Relaxed surfaces of BiBa3As3 (P213)

Miller indices refer to the conventional cell with roughly a = 9.7 Å. A slab's termination, or an adsorbate's site, needn't be the most stable one. Unless it was free, the lattice is the bulk crystal's, which may come from another functional.

A (310) slab (48 As, 48 Ba and 16 Bi atoms), relaxed in r2SCAN+rVV10 with the first 49 atoms held:
112
Lattice="9.8626 0 0 0 31.1884 0 0 0 30.1271" pbc="T T F"
Bi 7.103 0.372 12.373
Ba 1.735 16.519 12.649
As 1.402 5.401 12.871
As 6.333 21.109 13.062
Ba 6.666 9.991 13.284
Bi 2.172 26.138 13.56
As 7.374 29.289 13.941
As 2.489 13.488 14.01
Ba 4.312 3.902 14.138
As 0.109 9.914 14.105
Bi 2.76 10.73 14.118
Ba 9.233 19.509 14.144
As 4.822 25.494 14.06
As 8.461 16.362 14.415
Ba 3.197 22.294 14.381
Ba 0.629 2.721 14.542
Ba 5.561 14.433 14.509
Ba 5.55 18.322 14.529
Ba 0.619 30.02 14.523
As 3.529 0.792 14.637
Ba 8.128 26.048 14.671
Bi 7.691 6.424 14.934
As 5.04 7.239 14.947
Ba 9.244 13.252 14.914
Ba 4.302 28.833 14.908
As 7.42 3.665 15.042
As 9.754 22.848 14.991
As 2.442 19.053 15.111
Bi 7.103 22.204 15.492
Ba 1.735 7.162 15.768
As 1.402 27.233 15.989
As 6.333 11.752 16.181
Ba 6.666 0.635 16.403
Bi 2.172 16.782 16.679
As 2.489 4.132 17.129
As 7.374 19.932 17.06
As 0.109 0.558 17.224
Bi 2.76 1.373 17.237
As 4.822 16.137 17.179
Ba 9.233 10.153 17.263
Ba 4.312 25.734 17.257
As 8.461 7.005 17.534
Ba 3.197 12.938 17.5
Ba 5.561 5.076 17.628
Ba 5.55 8.965 17.648
Ba 0.619 20.664 17.642
Ba 0.629 24.553 17.661
Ba 8.128 16.691 17.79
As 3.529 22.624 17.755
Ba 4.572 22.5 7.89
Ba 0.578 20.578 8.339
As 3.619 19.5 8.531
Bi 7.549 24.998 8.651
As 4.876 25.604 8.773
As 7.553 22.208 8.904
Ba 1.868 25.708 9.929
As 6.301 30.523 10.078
Ba 6.49 19.276 10.316
As 2.482 22.684 10.666
Ba 9.211 29.224 10.711
Bi 1.948 3.836 10.78
As 4.553 3.56 10.861
Ba 4.584 13.291 10.987
As 0.081 19.043 11.005
Bi 2.764 19.96 11.046
As 8.509 25.813 11.158
Ba 5.601 27.661 11.284
Ba 3.388 0.398 11.377
Ba 5.555 23.762 11.425
As 7.409 7.21 11.524
Ba 0.462 7.996 11.477
As 3.366 10.228 11.455
Ba 7.888 4.036 11.648
Ba 0.627 11.995 11.573
Ba 4.362 6.976 11.682
As 5.024 16.471 11.737
Ba 9.258 22.62 11.714
As 0.059 1.058 11.799
Bi 7.685 15.738 11.846
As 7.467 12.958 12.009
As 2.388 28.372 11.957
Ba 9.228 3.884 17.983
As 9.711 13.509 18.183
Bi 7.694 28.367 18.237
As 5.039 29.112 18.163
Ba 4.169 19.157 18.269
As 2.516 9.966 18.472
As 7.412 25.61 18.522
Bi 7.083 12.801 18.628
Ba 1.715 29.139 18.885
As 1.256 17.84 18.954
As 6.396 2.376 19.149
Ba 6.798 22.537 19.084
Bi 2.165 7.559 19.774
As 2.504 26.05 20.115
As 7.277 10.496 20.159
As 9.804 22.672 20.293
Bi 2.614 23.259 20.335
As 4.901 6.702 20.385
Ba 9.296 0.861 20.492
Ba 2.904 3.808 20.507
As 2.484 0.646 20.712
Ba 5.461 27.077 20.737
Ba 5.42 31.076 20.726
Ba 8.326 7.38 20.776
Ba 0.352 11.485 20.759
As 8.242 28.873 20.888
Ba 9.485 25.788 21.235
Bi 6.878 3.886 21.308
As 9.485 4.23 21.281
Ba 4.422 9.565 21.602
As 1.339 8.694 22.051

A (221) slab (48 As, 48 Ba and 16 Bi atoms), relaxed in r2SCAN+rVV10 with the first 70 atoms held:
112
Lattice="13.9479 0 0 6.9739 20.9218 0 0 0 32.5429" pbc="T T F"
As 1.804 5.102 12.185
Bi 13.948 19.898 12.408
Ba 11.351 0.569 12.53
As 11.375 3.821 12.547
Ba 6.099 11.04 12.534
As 13.034 8.92 12.918
As 19.272 18.196 13.151
Ba 8.008 2.798 13.319
Bi 17.435 14.364 13.268
As 0.769 0.814 13.398
Bi 10.045 13.671 13.464
As 9.692 16.415 13.654
Ba 10.461 6.687 13.765
Ba 13.948 11.915 13.772
As 8.657 9.689 14.005
Ba 4.362 5.228 14.178
Ba 13.058 15.679 14.174
As 4.555 8.463 14.352
As 5.906 13.665 14.432
Ba 10.461 19.631 14.475
Ba 13.948 3.831 14.78
As 5.137 1.883 14.908
Ba 16.401 17.908 14.962
As 7.71 5.658 15.145
Bi 14.364 7.859 15.108
As 9.725 0.359 15.339
Ba 17.435 11.351 15.398
Ba 6.974 16.569 15.433
As 15.752 14.401 15.472
Bi 6.974 8.275 15.696
Ba 11.351 9.867 15.818
As 11.375 13.12 15.835
Ba 20.046 20.338 15.822
As 13.034 18.219 16.205
As 12.298 6.572 16.438
Bi 10.461 2.74 16.556
Ba 8.008 12.096 16.606
As 14.717 10.113 16.685
Bi 3.071 2.047 16.752
As 2.718 4.792 16.942
Ba 6.974 0.292 17.059
Ba 10.461 15.986 17.053
As 8.657 18.988 17.292
Ba 6.084 4.056 17.462
Ba 18.31 14.527 17.465
As 18.503 17.762 17.639
As 12.88 2.042 17.72
Ba 3.487 8.008 17.763
Ba 13.948 13.13 18.068
Ba 9.427 6.285 18.25
As 5.137 11.181 18.196
As 7.71 14.957 18.433
Bi 14.364 17.158 18.395
As 9.725 9.657 18.627
Ba 13.948 4.946 18.721
Ba 17.435 20.65 18.686
As 8.778 2.778 18.76
Bi 6.974 17.573 18.983
As 4.401 1.496 19.122
Ba 13.073 8.715 19.109
Ba 11.351 19.166 19.106
As 6.06 6.596 19.493
As 12.298 15.871 19.726
Bi 10.461 12.039 19.843
Ba 1.034 0.473 19.894
Bi 17.019 11.346 20.039
As 14.717 19.412 19.973
As 16.666 14.09 20.229
Ba 3.487 4.362 20.34
Ba 6.974 9.59 20.347
Ba 10.698 1.274 8.324
As 11.815 4.161 8.461
As 2.891 2.511 8.856
Ba 9.148 20.517 8.96
Ba 6.026 1.64 9.367
As 19.934 20.441 9.597
Bi 3.543 4.914 10.006
Bi 9.852 4.557 10.292
Ba 13.945 2.753 10.519
As 9.824 7.343 10.499
Ba 17.45 18.374 10.539
Ba 12.885 6.408 10.587
Ba 14.979 14.215 10.604
As 8.695 0.329 10.651
Ba 11.374 16.775 11
As 11.523 20.055 11.052
As 5.884 4.192 11.241
Ba 10.604 10.247 11.478
As 12.073 13.501 11.465
As 14.662 17.23 11.755
As 16.794 11.876 11.946
Bi 7.341 19.416 11.906
Ba 7.068 7.067 12.109
Ba 3.463 2.05 12.237
Ba 16.227 8.567 12.158
As 15.72 7.18 20.491
As 11.622 6.265 20.835
As 12.905 11.397 20.845
Ba 6.016 13.453 20.934
Ba 11.284 3.247 20.977
Ba 6.885 1.491 21.111
As 14.459 3.106 21.455
Bi 7.603 5.604 21.622
Ba 13.96 14.219 21.886
Bi 14.037 5.8 22.147
As 8.819 11.949 22.051
Ba 10.584 9.16 22.181
As 4.507 10.813 22.322
Ba 4.48 7.401 22.574
As 5.67 4.1 22.699
As 7.696 7.86 23.191
Ba 6.974 10.653 24.105

A (311) slab (48 As, 48 Ba and 16 Bi atoms), relaxed in r2SCAN+rVV10 with the first 45 atoms held:
112
Lattice="13.9479 0 0 6.9739 23.1299 0 0 0 29.1904" pbc="T T F"
As 8.657 10.357 12.185
As 12.88 19.159 12.337
Bi 6.974 8.16 12.369
As 16.699 13.358 12.44
Ba 9.427 4.945 12.752
Ba 14.981 16.51 12.752
Ba 3.487 2.107 12.856
As 18.349 17.778 12.936
As 0.736 0.403 13.096
As 12.111 14.736 13.22
Ba 3.487 6.503 13.633
Ba 11.351 9.194 13.587
Ba 13.948 12.088 13.603
As 8.778 18.937 13.592
Ba 20.032 20.759 13.587
As 16.666 21.646 13.744
As 6.06 4.28 13.847
Ba 3.487 10.536 14.346
As 14.717 8.75 14.372
As 11.529 2.94 14.531
Ba 6.974 16.198 14.515
Bi 7.39 1.977 14.634
Bi 10.045 13.542 14.634
As 5.324 0.127 14.655
Bi 17.435 14.169 14.988
Ba 13.073 6.044 15.083
Ba 11.336 17.609 15.083
Ba 13.948 20.49 15.105
As 1.683 4.049 15.158
Bi 13.948 1.852 15.343
As 5.906 12.851 15.311
As 9.725 7.05 15.414
Ba 8.008 10.202 15.726
Ba 9.427 21.767 15.726
Ba 17.435 18.929 15.83
As 11.375 11.47 15.91
As 14.684 17.224 16.07
As 5.137 8.428 16.194
Ba 10.461 0.195 16.607
Ba 4.377 2.886 16.561
Ba 6.974 5.78 16.576
As 15.752 12.629 16.566
Ba 13.058 14.451 16.561
As 9.692 15.338 16.718
As 20.007 21.102 16.821
As 6.558 16.417 7.976
Bi 7.448 14.135 8.85
As 5.054 12.636 8.979
Bi 2.781 3.013 9.06
Ba 4.335 6.936 9.276
Ba 6.937 10.171 9.292
As 9.78 19.879 9.695
As 4.34 1.013 9.911
Ba 10.631 8.338 9.931
Ba 8.278 22.662 9.912
As 7.587 6.907 9.972
Ba 16.42 11.301 10.103
Ba 18.403 15.547 10.249
As 19.237 21.191 10.367
Ba 7.008 18.437 10.503
Ba 6.175 3.767 10.559
As 12.96 10.592 10.762
As 2.896 4.902 11.027
Ba 10.393 12.828 11.072
Ba 10.594 17.149 11.117
As 8.479 2.035 11.543
As 4.527 9.227 11.465
As 7.934 15.004 11.53
Bi 14.308 8.271 11.64
Bi 17.155 19.961 11.575
Ba 13.726 22.483 11.564
As 12.243 6.458 11.754
Ba 11.23 0.692 12.094
Ba 14.042 3.712 12.102
Ba 6.086 12.471 12.182
Bi 10.496 20.581 12.177
As 7.803 2.434 17.38
Ba 10.536 4.292 17.529
Bi 3.088 7.138 17.519
Ba 14.039 9.62 17.458
Bi 7.399 18.939 17.7
As 11.572 19.729 17.76
Bi 10.312 7.924 18.015
Ba 6.877 14.259 18.009
As 5.299 17.186 18.077
As 15.709 20.775 18.09
Ba 13.216 22.923 18.133
As 12.777 6.771 18.241
Ba 4.279 11.281 18.222
As 2.908 0.559 18.267
Ba 16.66 15.403 18.395
Bi 14.046 18.646 18.357
As 12.432 2.021 18.566
Ba 14.786 4.259 18.599
Ba 10.174 12.38 18.929
As 7.449 10.979 19.028
As 4.367 4.929 19.148
Ba 10.04 17.162 19.341
As 8.632 6.311 19.427
Ba 7.131 22.833 19.382
As 16.594 8.826 19.486
Ba 18.437 20 19.539
Ba 5.927 8.033 19.807
Ba 7.125 3.655 20.242
Bi 3.54 2.242 20.35
As 4.591 13.864 20.385
As 7.76 19.486 20.432
Ba 10.649 21.384 20.432
As 8.783 14.618 20.82
Bi 6.892 12.591 21.211
Ba 6.29 16.465 21.248
As 5.613 0.886 21.252
